Relaxed surfaces of SrPt3O6 (Cmmm)

Miller indices refer to the conventional cell with roughly a = 7.3 Å, b = 10.6 Å, c = 3.2 Å. A slab's termination, or an adsorbate's site, needn't be the most stable one. Unless it was free, the lattice is the bulk crystal's, which may come from another functional.

A (021) slab (18 O, 9 Pt and 3 Sr atoms), relaxed in r2SCAN with the first 10 atoms held:
30
Lattice="7.1371 0 0 -3.3699 6.2914 0 0 0 22.3584" pbc="T T F"
O 3.907 0.218 10.452
O 5.42 2.745 10.452
O 2.447 2.809 10.751
Pt 2.093 0.884 11.179
Pt 5.661 0.884 11.179
Sr 0.408 4.029 11.179
Pt 3.977 4.029 11.179
O -1.631 5.25 11.608
O 0.279 1.549 11.906
O 2.533 5.314 11.906
O -0.205 1.807 7.797
O 2.077 5.618 7.797
O 4.109 1.813 7.876
Sr 2.046 3.049 8.144
Pt -1.573 3.021 8.437
Pt 0.361 6.252 8.437
Pt -3.351 6.28 8.492
O -0.005 4.276 8.755
O 1.821 0.628 9.142
O 4.074 4.39 9.142
O 2.365 1.139 13.217
O 3.879 3.669 13.217
O 0.821 3.782 13.603
Pt 0.455 1.806 13.922
Pt 4.167 1.779 13.866
Pt 2.389 5.038 13.922
Sr -1.23 5.01 14.215
O -3.293 6.245 14.482
O -1.261 2.44 14.561
O 1.021 6.251 14.561

A (021) slab (18 O, 9 Pt and 3 Sr atoms), relaxed in r2SCAN with the first 17 atoms held:
30
Lattice="7.1371 0 0 -3.3699 6.2914 0 0 0 22.3584" pbc="T T F"
O -0.205 1.807 6.547
O 2.077 5.618 6.547
O 4.109 1.813 6.626
Sr 2.046 3.049 6.894
Pt -1.573 3.021 7.187
Pt -3.351 6.28 7.242
Pt 0.361 6.252 7.187
O -0.005 4.276 7.505
O 1.821 0.628 7.892
O 4.074 4.39 7.892
O 3.907 0.218 9.202
O 5.42 2.745 9.202
O 2.447 2.809 9.501
Pt 2.093 0.884 9.929
Pt 5.661 0.884 9.929
Sr 0.408 4.029 9.929
Pt 3.977 4.029 9.929
O 0.285 1.543 10.531
O -1.655 5.265 10.48
O 2.542 5.311 10.531
O 2.345 1.167 11.955
O 3.846 3.673 11.955
O 0.819 3.783 12.331
Pt 0.443 1.814 12.65
Pt 4.158 1.784 12.592
Pt 2.377 5.044 12.65
Sr -1.235 5.013 12.99
O -3.308 6.255 13.195
O -1.276 2.439 13.291
O 1.014 6.265 13.291

A (021) slab with H2O added as an adsorbate (2 H, 19 O, 9 Pt and 3 Sr atoms), relaxed in r2SCAN with the first 17 atoms held:
33
Lattice="7.1371 0 0 -3.3699 6.2914 0 0 0 22.3584" pbc="T T F"
O -0.205 1.807 6.547
O 2.077 5.618 6.547
O 4.109 1.813 6.626
Sr 2.046 3.049 6.894
Pt -1.573 3.021 7.187
Pt -3.351 6.28 7.242
Pt 0.361 6.252 7.187
O -0.005 4.276 7.505
O 1.821 0.628 7.892
O 4.074 4.39 7.892
O 3.907 0.218 9.202
O 5.42 2.745 9.202
O 2.447 2.809 9.501
Pt 2.093 0.884 9.929
Pt 5.661 0.884 9.929
Sr 0.408 4.029 9.929
Pt 3.977 4.029 9.929
O 0.289 1.541 10.543
O -1.649 5.263 10.461
O 2.525 5.309 10.637
O 2.37 1.158 11.947
O 3.923 3.673 11.952
O 0.839 3.771 12.293
Pt 0.471 1.808 12.631
Pt 4.181 1.785 12.587
Pt 2.441 4.983 12.62
Sr -1.19 5.015 12.921
O -3.244 6.233 13.221
O -1.242 2.442 13.28
O 1.015 6.242 13.289
H 1.627 5.559 14.614
O 2.337 4.836 14.727
H 3.13 5.396 14.863

A (021) slab with H2O added as an adsorbate (2 H, 19 O, 9 Pt and 3 Sr atoms), relaxed in r2SCAN with the first 17 atoms held:
33
Lattice="7.1371 0 0 -3.3699 6.2914 0 0 0 22.3584" pbc="T T F"
O -0.205 1.807 6.547
O 2.077 5.618 6.547
O 4.109 1.813 6.626
Sr 2.046 3.049 6.894
Pt -1.573 3.021 7.187
Pt -3.351 6.28 7.242
Pt 0.361 6.252 7.187
O -0.005 4.276 7.505
O 1.821 0.628 7.892
O 4.074 4.39 7.892
O 3.907 0.218 9.202
O 5.42 2.745 9.202
O 2.447 2.809 9.501
Pt 2.093 0.884 9.929
Pt 5.661 0.884 9.929
Sr 0.408 4.029 9.929
Pt 3.977 4.029 9.929
O 0.286 1.545 10.529
O -1.658 5.265 10.479
O 2.54 5.312 10.51
O 3.842 3.653 11.949
O 2.357 1.151 11.952
O 0.855 3.748 12.338
Pt 4.171 1.767 12.579
Pt 0.459 1.783 12.657
Pt 2.401 5.005 12.681
Sr -1.227 4.966 13.056
O -3.301 6.231 13.202
O -1.266 2.407 13.289
O 1.05 6.26 13.32
H 0.267 6.209 14.972
O -0.537 5.863 15.414
H 2.461 0.297 15.919

A (021) slab with NH3 added as an adsorbate (3 H, 1 N, 18 O, 9 Pt and 3 Sr atoms), relaxed in r2SCAN with the first 17 atoms held:
34
Lattice="7.1371 0 0 -3.3699 6.2914 0 0 0 22.3584" pbc="T T F"
O -0.205 1.807 6.547
O 2.077 5.618 6.547
O 4.109 1.813 6.626
Sr 2.046 3.049 6.894
Pt -1.573 3.021 7.187
Pt -3.351 6.28 7.242
Pt 0.361 6.252 7.187
O -0.005 4.276 7.505
O 1.821 0.628 7.892
O 4.074 4.39 7.892
O 3.907 0.218 9.202
O 5.42 2.745 9.202
O 2.447 2.809 9.501
Pt 2.093 0.884 9.929
Pt 5.661 0.884 9.929
Sr 0.408 4.029 9.929
Pt 3.977 4.029 9.929
O -1.649 5.259 10.454
O 2.538 5.306 10.465
O 0.267 1.535 10.66
O 2.424 1.106 11.954
O 3.868 3.656 11.953
O 0.915 3.779 12.293
Pt 4.229 1.759 12.598
Pt 0.581 1.803 12.655
Pt 2.454 5.032 12.739
Sr -1.196 4.958 12.881
O -1.206 2.452 13.312
O -3.204 6.218 13.28
O 1.072 6.25 13.362
N 1.085 2.221 14.588
H 1.565 3.125 14.569
H 1.681 1.522 15.015
H 0.188 2.281 15.068
